Relaxed crystal structures

TlSb4F13 (I-4), relaxed in r2SCAN:
{"group": "I-4", "cell": {"a": 9.56, "c": 6.564}, "sites": [["Tl", "2a", 0, 0, 0], ["Sb", "8g", 0.0218, 0.3003, 0.4958], ["F", "2c", 0, 0.5, 0.25], ["F", "8g", 0.0736, 0.8489, 0.6542], ["F", "8g", 0.0814, 0.3676, 0.904], ["F", "8g", 0.0992, 0.7653, 0.2774]]}

KYbF3 (Pm-3m), relaxed in r2SCAN:
{"group": "Pm-3m", "cell": {"a": 4.513}, "sites": [["Yb", "1a", 0, 0, 0], ["K", "1b", 0.5, 0.5, 0.5], ["F", "3d", 0.5, 0, 0]]}

Lu3SbF12 (Pm), relaxed in r2SCAN:
{"group": "Pm", "cell": {"a": 6.111, "b": 6.72, "c": 4.791, "beta": 90.3}, "sites": [["Sb", "1a", 0.337, 0, 0.04], ["Lu", "1b", 0.1033, 0.5, 0.5613], ["Lu", "1b", 0.6183, 0.5, 0.9995], ["Lu", "1a", 0.835, 0, 0.4854], ["F", "1a", 0.5062, 0, 0.666], ["F", "1b", 0.9474, 0.5, 0.1535], ["F", "1b", 0.4241, 0.5, 0.3782], ["F", "1a", 0.0245, 0, 0.8821], ["F", "2c", 0.1153, 0.1918, 0.3869], ["F", "2c", 0.3188, 0.313, 0.8688], ["F", "2c", 0.8058, 0.3143, 0.6845], ["F", "2c", 0.6638, 0.1939, 0.1792]]}

Pb4SbF11 (I4), relaxed in r2SCAN:
{"group": "I4", "cell": {"a": 9.785, "c": 5.662}, "sites": [["Sb", "2a", 0, 0, 0.134], ["Pb", "8c", 0.3072, 0.093, 0.5685], ["F", "2a", 0, 0, 0.4819], ["F", "8c", 0.038, 0.2071, 0.2174], ["F", "8c", 0.1471, 0.2626, 0.7384], ["F", "4b", 0, 0.5, 0.3467]]}

Bi3SbF12 (Pm), relaxed in r2SCAN:
{"group": "Pm", "cell": {"a": 7.12, "b": 7.274, "c": 4.34, "beta": 89.78}, "sites": [["Sb", "1a", 0.365, 0, 0.04], ["Bi", "1b", 0.0501, 0.5, 0.5249], ["Bi", "1b", 0.5443, 0.5, 0.8616], ["Bi", "1a", 0.8575, 0, 0.3959], ["F", "1a", 0.4521, 0, 0.4961], ["F", "1b", 0.941, 0.5, 0.0186], ["F", "1b", 0.4393, 0.5, 0.3699], ["F", "1a", -0.0535, 0, 0.8817], ["F", "2c", 0.1024, 0.1822, 0.3646], ["F", "2c", 0.293, 0.3231, 0.8498], ["F", "2c", 0.789, 0.3194, 0.54], ["F", "2c", 0.5911, 0.173, 0.0289]]}

Bi3SbF12 (Pm), relaxed in r2SCAN:
{"group": "Pm", "cell": {"a": 6.549, "b": 6.955, "c": 5, "beta": 90.14}, "sites": [["Sb", "1a", 0.337, 0, 0.04], ["Bi", "1b", 0.1073, 0.5, 0.5684], ["Bi", "1b", 0.6213, 0.5, 1.0177], ["Bi", "1a", 0.8353, 0, 0.4993], ["F", "1a", 0.4908, 0, 0.691], ["F", "1b", 0.9401, 0.5, 0.1789], ["F", "1b", 0.4258, 0.5, 0.4031], ["F", "1a", 0.0527, 0, 0.8896], ["F", "2c", 0.111, 0.1926, 0.3931], ["F", "2c", 0.3159, 0.2965, 0.9033], ["F", "2c", 0.8081, 0.313, 0.6984], ["F", "2c", 0.6691, 0.1937, 0.1882]]}

KPb5F11 (Amm2), relaxed in r2SCAN:
{"group": "Amm2", "cell": {"a": 7.687, "b": 11.635, "c": 6.564}, "sites": [["K", "2a", 0, 0, 0], ["Pb", "2b", 0.5, 0, -0.0432], ["Pb", "8f", 0.2592, 0.3286, -0.0383], ["F", "4c", 0.2447, 0, 0.2706], ["F", "8f", 0.2609, 0.1323, 0.8578], ["F", "2b", 0.5, 0, 0.5888], ["F", "4e", 0.5, 0.194, 0.23], ["F", "4d", 0, 0.1941, 0.2598]]}

Lu3SbF12 (R3), relaxed in r2SCAN:
{"group": "R3", "cell": {"a": 12.295, "c": 6.711}, "sites": [["Sb", "3a", 0, 0, 0.455], ["Lu", "9b", 0.3494, 0.1728, 0.1622], ["F", "9b", 0.2076, 0.0738, 0.3719], ["F", "9b", 0.8558, 0.9482, 0.6543], ["F", "9b", 0.0032, 0.7582, 0.0243], ["F", "9b", 0.9723, 0.2273, 0.9482]]}

Lu3SbF12 (P3m1), relaxed in r2SCAN:
{"group": "P3m1", "cell": {"a": 7.801, "c": 4.297}, "sites": [["Sb", "1a", 0, 0, 0.05], ["Lu", "3d", 0.499, 0.501, -0.0278], ["F", "1a", 0, 0, 0.5986], ["F", "3d", 0.5194, 0.4806, 0.4759], ["F", "3d", 0.1838, 0.8162, 0.117], ["F", "1c", "2/3", "1/3", 0.0029], ["F", "3d", 0.8403, 0.1597, 0.9226], ["F", "1b", "1/3", "2/3", 0.7904]]}
